Relaxed structures from a DFT study of interstitial B at the (011) twin boundary in C54 TiSi2

They can include metastable forms and reference structures, such as a clean host or a free molecule. Learned potentials proposed many of the starting structures, and made any amorphous part.

A bicrystal and its third vector (BSi128Ti64), relaxed in r2SCAN:
193
Lattice="9.5577 5.9227 0.0048 -9.5577 5.9227 0.0008 0.0049 0.0113 23.9212" pbc="T T T"
Si -3.002 2.646 1.149
Si -6.559 5.607 1.149
Si -1.779 5.607 1.149
Si 1.777 2.645 1.152
Si 3 5.607 1.153
Si 7.779 5.608 1.153
Si -3.003 8.568 1.154
Si 1.776 8.57 1.155
Si 0.604 0.646 1.992
Si -5.385 3.608 1.987
Si -0.605 3.608 1.987
Si 4.173 3.607 1.992
Si -4.176 6.568 1.992
Si 0.603 6.568 1.991
Si 5.382 6.569 1.992
Si -0.606 9.53 1.992
Ti -1.779 1.571 3.021
Ti -3.002 4.533 3.02
Ti 1.777 4.532 3.024
Ti 6.555 4.533 3.024
Ti -6.558 7.494 3.025
Ti -1.779 7.494 3.025
Ti 3 7.494 3.025
Ti 1.777 10.456 3.026
Si 0.589 2.505 3.977
Si -5.37 5.466 3.973
Si -0.591 5.467 3.973
Si 4.188 5.466 3.977
Si -4.191 8.428 3.977
Si 0.589 8.427 3.976
Si 5.367 8.428 3.978
Si -0.591 11.389 3.977
Si -1.789 3.517 5.014
Si 2.991 3.517 5.019
Si -7.772 6.479 5.02
Si -2.994 6.478 5.018
Si 1.786 6.478 5.019
Si 6.564 6.478 5.019
Si -1.789 9.439 5.018
Si 2.992 9.44 5.019
Ti -0.597 1.477 5.968
Ti -4.184 4.439 5.969
Ti 0.595 4.438 5.973
Ti 5.373 4.439 5.973
Ti -5.377 7.4 5.975
Ti -0.598 7.399 5.972
Ti 4.181 7.399 5.974
Ti 0.595 10.36 5.972
Si -2.992 2.398 6.923
Si 1.786 2.398 6.928
Si -6.568 5.359 6.924
Si -1.789 5.36 6.922
Si 2.991 5.358 6.927
Si 7.769 5.359 6.926
Si -2.993 8.321 6.926
Si 1.786 8.32 6.927
Si 0.59 0.447 7.967
Si -5.369 3.41 7.965
Si -0.594 3.411 7.963
Si 4.189 3.411 7.971
Si -4.191 6.372 7.969
Si 0.589 6.37 7.966
Si 5.368 6.372 7.97
Si -0.592 9.33 7.966
Ti -1.779 1.38 8.92
Ti -3.003 4.346 8.917
Ti 1.776 4.345 8.922
Ti 6.555 4.344 8.922
Ti -6.559 7.306 8.926
Ti -1.781 7.306 8.921
Ti 3.001 7.305 8.921
Ti 1.777 10.263 8.923
Si 0.601 2.307 9.943
Si -0.607 5.274 9.945
Si 0.601 8.223 9.949
Si -0.61 11.177 9.943
Si -5.383 5.27 9.95
Si 4.174 5.269 9.955
Si -4.176 8.234 9.957
Si 5.383 8.233 9.956
Si -1.775 3.273 10.784
Si 3 3.272 10.793
Si -7.792 6.224 10.785
Si -3.004 6.233 10.793
Si 1.784 6.236 10.796
Si 6.547 6.233 10.797
Si -1.785 9.189 10.796
Si 3.007 9.189 10.791
Ti -0.651 1.225 11.911
Ti -4.143 4.213 11.949
Ti 0.633 4.225 11.943
Ti -5.416 7.172 11.948
Ti 0.635 10.103 11.929
Ti 5.412 4.216 11.958
Ti -0.636 7.171 11.951
Ti 4.149 7.165 11.955
Si -1.786 3.271 13.087
Si 3.034 3.308 13.1
Si -7.734 6.157 13.086
Si 1.788 6.224 13.111
Si 6.569 6.248 13.113
Si -3.009 6.25 13.098
Si -1.798 9.18 13.105
Si 3.012 9.185 13.095
Si 0.709 2.29 13.697
Si -5.392 5.282 13.944
Si -0.607 5.273 13.929
Si -4.186 8.236 13.95
Si 0.604 8.22 13.945
Si -0.616 11.182 13.891
Si 4.185 5.286 13.959
Si 5.39 8.237 13.951
Ti -1.715 1.409 14.99
Ti 1.746 4.3 15.006
Ti 6.558 4.348 14.983
Ti -3.014 4.373 14.968
Ti -6.617 7.334 14.992
Ti -1.789 7.313 14.984
Ti 3.004 7.313 14.986
Ti 1.798 10.235 14.968
B 0.595 2.221 15.736
Si -5.361 3.42 15.933
Si 4.201 3.428 15.938
Si -0.796 3.657 15.947
Si -9.069 6.124 15.939
Si -4.216 6.405 15.927
Si 0.591 6.385 15.937
Si 5.383 6.389 15.934
Si -0.588 9.323 15.943
Si -2.994 2.414 16.979
Si -6.563 5.357 16.974
Si 2.995 5.363 16.977
Si 7.756 5.361 16.996
Si -1.881 5.471 17.023
Si -2.991 8.333 16.992
Si 1.799 8.322 16.988
Si 1.978 2.425 17.196
Ti -0.561 1.522 17.875
Ti -4.185 4.459 17.939
Ti 0.598 4.465 17.948
Ti 5.385 4.467 17.94
Ti -0.586 7.424 17.945
Ti 4.196 7.414 17.935
Ti 0.601 10.364 17.943
Ti -5.364 7.411 17.957
Si -1.785 3.534 18.879
Si -7.763 6.474 18.9
Si -3.015 6.505 18.943
Si 1.797 6.495 18.899
Si 6.585 6.511 18.893
Si -1.78 9.455 18.902
Si 3 9.454 18.898
Si 3.079 3.589 18.973
Si 0.595 2.522 19.937
Si -5.364 5.474 19.949
Si -0.584 5.487 19.934
Si 4.234 5.529 19.95
Si 0.598 8.443 19.947
Si 5.374 8.45 19.939
Si -0.584 11.414 19.931
Si -4.18 8.458 19.958
Ti -1.766 1.597 20.886
Ti -2.993 4.551 20.889
Ti 1.782 4.557 20.9
Ti 6.57 4.561 20.891
Ti -6.551 7.514 20.892
Ti -1.769 7.514 20.899
Ti 3.008 7.519 20.893
Ti 1.785 10.473 20.894
Si 0.611 0.669 21.923
Si -5.376 3.628 21.926
Si -0.597 3.631 21.922
Si 4.18 3.629 21.936
Si -4.166 6.589 21.931
Si 0.612 6.591 21.93
Si 5.403 6.595 21.94
Si -0.597 9.555 21.926
Si -2.986 2.673 22.762
Si 1.784 2.665 22.766
Si -6.551 5.629 22.762
Si -1.772 5.626 22.764
Si 3.009 5.632 22.766
Si 7.789 5.631 22.767
Si -2.99 8.593 22.768
Si 1.785 8.587 22.769
Ti -0.633 1.718 23.915
Ti -4.139 4.68 23.916
Ti 0.641 4.679 23.918
Ti 5.421 4.68 23.92
Ti -5.414 7.641 23.921
Ti -0.635 7.642 23.918
Ti 4.145 7.642 23.921
Ti 0.64 10.603 23.918
